Relaxed crystal structures

ScPd6Ga (Cmmm), relaxed in r2SCAN:
{"group": "Cmmm", "cell": {"a": 7.684, "b": 8.044, "c": 3.934}, "sites": [["Sc", "2a", 0, 0, 0], ["Pd", "4e", 0.25, 0.25, 0], ["Pd", "4h", 0.2709, 0, 0.5], ["Pd", "4j", 0, 0.2388, 0.5], ["Ga", "2b", 0.5, 0, 0]]}

Ba2Pt3Ga5 (Ibam), relaxed in r2SCAN:
{"group": "Ibam", "cell": {"a": 10.747, "b": 12.844, "c": 6.112}, "sites": [["Ba", "8j", 0.2322, 0.3683, 0], ["Pt", "4a", 0, 0, 0.25], ["Pt", "8j", 0.1076, 0.6349, 0], ["Ga", "4b", 0.5, 0, 0.25], ["Ga", "8g", 0, 0.2256, 0.25], ["Ga", "8j", 0.1452, 0.1054, 0]]}

ZrGaGe (Cmcm), relaxed in r2SCAN:
{"group": "Cmcm", "cell": {"a": 3.845, "b": 14.893, "c": 3.809}, "sites": [["Zr", "4c", 0, 0.0966, 0.25], ["Ga", "4c", 0, 0.7518, 0.25], ["Ge", "4c", 0, 0.434, 0.25]]}

BaMg3Ga (P21/m), relaxed in r2SCAN:
{"group": "P2_1/m", "cell": {"a": 7.881, "b": 4.654, "c": 7.986, "beta": 108.69}, "sites": [["Ba", "2e", 0.1937, 0.25, 0.1676], ["Mg", "2e", 0.0977, 0.25, 0.6336], ["Mg", "2e", 0.6463, 0.25, 0.109], ["Mg", "2e", 0.6559, 0.25, 0.4787], ["Ga", "2e", 0.4718, 0.25, 0.7364]]}

BaMg3Ga (I4mm), relaxed in r2SCAN:
{"group": "I4mm", "cell": {"a": 4.854, "c": 12.19}, "sites": [["Ba", "2a", 0, 0, 0], ["Mg", "4b", 0, 0.5, 0.27], ["Mg", "2a", 0, 0, 0.6107], ["Ga", "2a", 0, 0, 0.3851]]}
